Relaxed structures: P63/mmc Mg(10-11) on Cmmm BiTi8O7(010)

5 cells of Mg(10-11) on 4 of BiTi8O7(010), with [1-543] along [102]; the film is strained by +2.1% and −0.7% in the plane and −0.4% along its normal. The learned potential PET-MAD placed the film on the substrate, for up to three pairs of terminations. DFT then relaxed up to 6 Å on each side of the interface, with the rest of the substrate held and the rest of the film rigid, and the same atoms of each slab alone.

The interface (Bi8Mg50O56Ti64), relaxed in r2SCAN+rVV10:
178
Lattice="6.0243 7.7975 0 -6.0243 7.7975 0 0 0 40.32" pbc="T T F"
Bi -3.009 7.787 6.911
Bi 0.003 7.787 6.911
Bi 3.015 7.787 6.911
Bi 0.003 15.584 6.911
O -0.003 3.889 7.081
O -3.015 11.686 7.081
O -0.003 11.686 7.081
O 3.009 11.686 7.081
Ti -1.507 2.537 7.351
Ti 1.505 2.537 7.351
Ti -1.511 5.237 7.356
Ti 1.502 5.237 7.356
Ti -1.507 10.335 7.351
Ti 1.505 10.335 7.351
Ti -1.511 13.034 7.356
Ti 1.502 13.034 7.356
O -1.505 2.519 9.245
O 1.507 2.519 9.245
O -1.507 5.274 9.247
O 1.505 5.274 9.247
O -1.505 10.316 9.245
O 1.507 10.316 9.245
O -1.507 13.072 9.247
O 1.505 13.072 9.247
Ti -0.001 1.415 10.098
Ti -3.013 6.378 10.101
Ti 0 6.378 10.101
Ti 3.012 6.378 10.101
Ti -3.013 9.212 10.098
Ti -0.001 9.212 10.098
Ti 3.011 9.212 10.098
Ti 0 14.175 10.101
O -4.52 7.796 10.178
O -1.508 7.796 10.178
O 1.504 7.796 10.178
O 4.516 7.796 10.178
Ti -1.507 3.896 10.663
Ti 1.506 3.896 10.663
Ti -1.507 11.694 10.663
Ti 1.506 11.694 10.663
Ti -4.518 7.798 12.178
Ti -1.506 7.797 12.178
Ti 1.506 7.798 12.178
Ti 4.518 7.798 12.178
O -1.506 3.899 12.638
O 1.506 3.899 12.638
O -1.506 11.696 12.638
O 1.506 11.696 12.638
Ti 0 2.465 12.738
Ti -3.012 5.332 12.738
Ti 0 5.332 12.738
Ti 3.012 5.332 12.738
Ti -3.012 10.263 12.738
Ti 0 10.263 12.738
Ti 3.012 10.263 12.738
Ti 0 13.13 12.738
O -4.518 6.423 13.597
O -1.506 6.423 13.597
O 1.506 6.423 13.597
O 4.518 6.423 13.597
O -4.518 9.172 13.597
O -1.506 9.172 13.597
O 1.506 9.172 13.597
O 4.518 9.172 13.597
O 0 0 15.606
Bi -3.012 3.899 15.606
Bi 0 3.899 15.606
Bi 3.012 3.899 15.606
Ti -4.518 6.428 15.606
Ti -1.506 6.428 15.606
Ti 1.506 6.428 15.606
Ti 4.518 6.428 15.606
O -3.012 7.798 15.606
O 0 7.797 15.606
O 3.012 7.798 15.606
Ti -4.518 9.167 15.606
Ti -1.506 9.167 15.606
Ti 1.506 9.167 15.606
Ti 4.518 9.167 15.606
Bi 0 11.696 15.606
O -4.506 6.414 17.598
O -1.506 6.424 17.608
O 1.509 6.423 17.605
O 4.508 6.411 17.603
O -4.516 9.176 17.605
O -1.516 9.187 17.603
O 1.518 9.184 17.598
O 4.518 9.175 17.607
Ti 0.004 2.455 18.477
Ti -3.008 5.338 18.484
Ti 0.004 5.346 18.478
Ti 3.005 5.331 18.485
Ti -3.02 10.268 18.485
Ti 0.004 10.276 18.453
Ti 3.016 10.261 18.484
Ti 0.004 13.121 18.453
O -1.501 3.901 18.582
O 1.502 3.9 18.606
O -1.523 11.698 18.577
O 1.527 11.698 18.584
Ti -4.522 7.786 19.008
Ti -1.501 7.813 19.016
Ti 1.502 7.813 19.008
Ti 4.523 7.785 19.016
Ti -1.486 3.9 20.571
Ti 1.482 3.9 20.606
Ti -1.469 11.698 20.558
Ti 1.473 11.699 20.575
O -4.525 7.767 21.019
O -1.498 7.842 21.037
O 1.5 7.831 21.018
O 4.526 7.756 21.037
Ti 0.003 1.39 21.075
Ti -2.988 6.373 21.07
Ti 0.003 6.411 21.076
Ti 2.971 6.364 21.059
Ti -3.053 9.234 21.059
Ti 3.036 9.226 21.071
Ti 0.017 9.299 21.086
Ti 0.016 14.097 21.086
O -1.48 2.493 21.921
O -1.48 5.308 21.921
O 1.476 2.481 21.962
O 1.476 5.319 21.962
O 1.575 10.303 22.041
O 1.575 13.096 22.044
O -1.568 10.261 22.07
O -1.569 13.134 22.071
Mg 4.467 6.967 23.606
Mg -1.555 8.625 23.605
Mg -1.617 11.696 23.552
Mg 1.602 11.694 23.633
Mg -4.399 6.976 23.834
Mg 1.626 8.608 23.839
Mg -1.583 2.3 23.864
Mg -1.581 5.493 23.864
Mg 1.578 2.323 23.965
Mg 1.578 5.468 23.966
Mg -0.185 10.171 25.932
Mg -0.185 13.215 25.932
Mg -0.168 0.729 25.996
Mg -0.185 3.895 26.029
Mg -0.168 7.061 25.997
Mg -3.098 5.437 26.344
Mg 3.034 7.019 26.314
Mg -2.991 8.566 26.313
Mg 2.927 10.149 26.345
Mg -3.008 11.692 26.273
Mg 1.159 2.335 28.384
Mg 1.159 5.454 28.384
Mg -4.866 7.013 28.384
Mg 1.159 8.573 28.384
Mg 1.158 11.692 28.384
Mg -1.64 3.894 28.785
Mg -1.64 7.013 28.785
Mg 4.384 8.573 28.785
Mg -1.64 10.132 28.785
Mg -1.64 13.251 28.785
Mg 2.509 3.895 30.781
Mg -3.515 5.454 30.781
Mg 2.509 7.014 30.781
Mg -3.515 8.573 30.781
Mg 2.509 10.133 30.781
Mg -0.296 2.338 31.198
Mg -0.296 5.457 31.198
Mg -0.296 8.576 31.198
Mg -0.296 11.695 31.198
Mg -0.296 14.814 31.198
Mg -2.177 3.896 33.227
Mg 3.847 5.456 33.227
Mg -2.177 7.015 33.227
Mg 3.847 8.575 33.227
Mg -2.177 10.134 33.227
Mg 1.083 3.899 33.563
Mg 1.083 7.018 33.563
Mg -4.941 8.577 33.563
Mg 1.083 10.137 33.563
Mg 1.083 13.256 33.563

The strained slab of P63/mmc Mg(10-11) alone (Mg50), relaxed in r2SCAN+rVV10:
50
Lattice="6.0243 7.7975 0 -6.0243 7.7975 0 0 0 23.04" pbc="T T F"
Mg -1.572 2.334 6.541
Mg -1.572 5.454 6.541
Mg 4.452 7.013 6.541
Mg -1.572 8.572 6.541
Mg -1.572 11.691 6.541
Mg 1.687 2.336 6.88
Mg 1.687 5.455 6.88
Mg -4.338 7.015 6.88
Mg 1.687 8.574 6.88
Mg 1.687 11.693 6.88
Mg -0.197 0.775 8.908
Mg -0.197 3.894 8.908
Mg -0.197 7.013 8.908
Mg -0.197 10.132 8.908
Mg -0.197 13.251 8.908
Mg -3 5.453 9.324
Mg 3.024 7.012 9.324
Mg -3 8.572 9.324
Mg 3.024 10.131 9.324
Mg -3 11.691 9.324
Mg 1.145 2.332 11.32
Mg 1.145 5.451 11.32
Mg -4.879 7.01 11.32
Mg 1.145 8.57 11.32
Mg 1.145 11.689 11.32
Mg -1.654 3.891 11.721
Mg -1.654 7.01 11.721
Mg 4.371 8.57 11.721
Mg -1.654 10.129 11.721
Mg -1.654 13.248 11.721
Mg 2.496 3.892 13.717
Mg -3.529 5.451 13.717
Mg 2.496 7.011 13.717
Mg -3.529 8.57 13.717
Mg 2.496 10.13 13.717
Mg -0.31 2.335 14.133
Mg -0.31 5.454 14.133
Mg -0.31 8.573 14.133
Mg -0.31 11.692 14.133
Mg -0.31 14.811 14.133
Mg -2.191 3.893 16.163
Mg 3.833 5.453 16.163
Mg -2.191 7.012 16.163
Mg 3.833 8.572 16.163
Mg -2.191 10.131 16.163
Mg 1.07 3.896 16.499
Mg 1.07 7.015 16.499
Mg -4.955 8.574 16.499
Mg 1.07 10.134 16.499
Mg 1.07 13.253 16.499

The interface (Bi8Mg50O56Ti64), relaxed in r2SCAN+rVV10:
178
Lattice="6.0243 7.7975 0 -6.0243 7.7975 0 0 0 40.32" pbc="T T F"
O -1.504 2.413 6.613
O 1.508 2.413 6.613
O -1.502 5.392 6.613
O 1.51 5.392 6.613
O -1.504 10.211 6.613
O 1.508 10.211 6.613
O -1.502 13.189 6.613
O 1.51 13.189 6.613
Ti 0.003 1.487 7.426
Ti -3.008 6.32 7.426
Ti 0.004 6.32 7.426
Ti 3.016 6.32 7.426
Ti -3.009 9.285 7.426
Ti 0.003 9.285 7.426
Ti 3.015 9.285 7.426
Ti 0.004 14.117 7.426
O -4.516 7.803 7.52
O -1.504 7.803 7.52
O 1.508 7.803 7.52
O 4.52 7.803 7.52
Ti -1.504 3.904 7.825
Ti 1.509 3.904 7.825
Ti -1.503 11.701 7.825
Ti 1.509 11.701 7.825
Ti -4.518 7.802 9.508
Ti -1.505 7.802 9.508
Ti 1.507 7.802 9.508
Ti 4.519 7.802 9.508
O -1.504 3.905 9.858
O 1.509 3.905 9.858
O -1.504 11.703 9.858
O 1.509 11.703 9.858
Ti 0.004 2.479 9.97
Ti -3.007 5.33 9.971
Ti 0.005 5.33 9.971
Ti 3.017 5.33 9.971
Ti -3.008 10.277 9.97
Ti 0.004 10.277 9.97
Ti 3.016 10.277 9.97
Ti 0.005 13.127 9.971
O -4.514 6.388 10.874
O -1.501 6.388 10.874
O 1.511 6.388 10.874
O 4.523 6.388 10.874
O -4.514 9.216 10.872
O -1.502 9.216 10.872
O 1.51 9.216 10.872
O 4.522 9.216 10.872
O 0 0 12.878
Bi -3.012 3.899 12.878
Bi 0 3.899 12.878
Bi 3.012 3.899 12.878
Ti -4.518 6.428 12.878
Ti -1.506 6.428 12.878
Ti 1.506 6.428 12.878
Ti 4.518 6.428 12.878
O -3.012 7.798 12.878
O 0 7.797 12.878
O 3.012 7.798 12.878
Ti -4.518 9.167 12.878
Ti -1.506 9.167 12.878
Ti 1.506 9.167 12.878
Ti 4.518 9.167 12.878
Bi 0 11.696 12.878
O -4.518 6.423 14.888
O -1.506 6.423 14.888
O 1.506 6.423 14.888
O 4.518 6.423 14.888
O -4.518 9.172 14.888
O -1.506 9.172 14.888
O 1.506 9.172 14.888
O 4.518 9.172 14.888
Ti 0 2.465 15.746
Ti -3.012 5.332 15.746
Ti 0 5.332 15.746
Ti 3.012 5.332 15.746
Ti -3.012 10.263 15.746
Ti 0 10.263 15.746
Ti 3.012 10.263 15.746
Ti 0 13.13 15.746
O -1.506 3.899 15.846
O 1.506 3.899 15.846
O -1.506 11.696 15.846
O 1.506 11.696 15.846
Ti -4.518 7.798 16.306
Ti -1.506 7.797 16.306
Ti 1.506 7.798 16.306
Ti 4.518 7.798 16.306
Ti -1.513 3.897 17.849
Ti 1.509 3.897 17.832
Ti -1.513 11.694 17.819
Ti 1.516 11.694 17.833
O -4.528 7.797 18.298
O -1.494 7.795 18.3
O 1.493 7.794 18.297
O 4.531 7.797 18.296
Ti -0.006 1.443 18.411
Ti -0.007 6.35 18.413
Ti -3.006 6.355 18.41
Ti 3.005 6.364 18.384
Ti -3.018 9.228 18.386
Ti 0.008 9.233 18.389
Ti 3.018 9.235 18.408
Ti 0.01 14.156 18.387
O 1.501 2.523 19.231
O 1.5 5.269 19.233
O -1.497 10.306 19.205
O 1.5 10.319 19.232
O -1.495 13.082 19.202
O 1.5 13.069 19.234
O -1.5 2.53 19.265
O -1.5 5.261 19.269
O -2.975 11.696 21.092
Bi -3.012 7.819 21.197
Bi 3.013 7.761 21.174
Ti -1.504 10.351 21.193
O -0.022 11.69 21.211
O 2.986 11.683 21.218
Ti -1.503 13.028 21.186
Ti -1.521 2.543 21.324
Ti 1.548 2.562 21.253
O 0.023 3.886 21.348
Ti -1.52 5.231 21.332
Ti 1.531 5.23 21.258
Ti 1.486 10.339 21.259
Ti 1.499 13.037 21.262
Bi -0.005 7.8 21.377
Bi -0.006 15.579 21.367
Mg 2.953 11.644 23.713
Mg 0.139 3.835 23.881
Mg 2.984 5.434 23.942
Mg -3.085 6.756 23.948
Mg 2.944 8.722 23.946
Mg -3.043 10.007 23.941
Mg 0.095 10.017 24.116
Mg 0.096 13.229 24.112
Mg 0.162 0.818 24.238
Mg 0.165 6.838 24.225
Mg 4.341 6.993 26.236
Mg -1.683 8.453 26.236
Mg -1.667 2.316 26.269
Mg -1.669 5.337 26.267
Mg -1.658 11.62 26.251
Mg 1.555 11.619 26.548
Mg 1.534 2.297 26.646
Mg 1.533 5.346 26.644
Mg -4.524 6.956 26.602
Mg 1.502 8.483 26.596
Mg -0.316 0.704 28.662
Mg -0.316 3.822 28.662
Mg -0.316 6.941 28.662
Mg -0.316 10.06 28.662
Mg -0.316 13.18 28.662
Mg 2.909 3.822 29.062
Mg -3.115 5.382 29.062
Mg 2.909 6.941 29.062
Mg -3.115 8.501 29.062
Mg 2.909 10.06 29.062
Mg 1.034 2.263 31.058
Mg 1.034 5.382 31.058
Mg -4.99 6.942 31.058
Mg 1.034 8.501 31.058
Mg 1.034 11.62 31.058
Mg -1.771 3.826 31.475
Mg -1.771 6.945 31.475
Mg 4.253 8.504 31.475
Mg -1.771 10.064 31.475
Mg -1.771 13.183 31.475
Mg 2.372 3.824 33.504
Mg -3.652 5.384 33.504
Mg 2.372 6.943 33.504
Mg -3.652 8.503 33.504
Mg 2.372 10.062 33.504
Mg -0.392 2.267 33.84
Mg -0.392 5.386 33.84
Mg -0.392 8.505 33.84
Mg -0.392 11.624 33.84
Mg -0.392 14.743 33.84
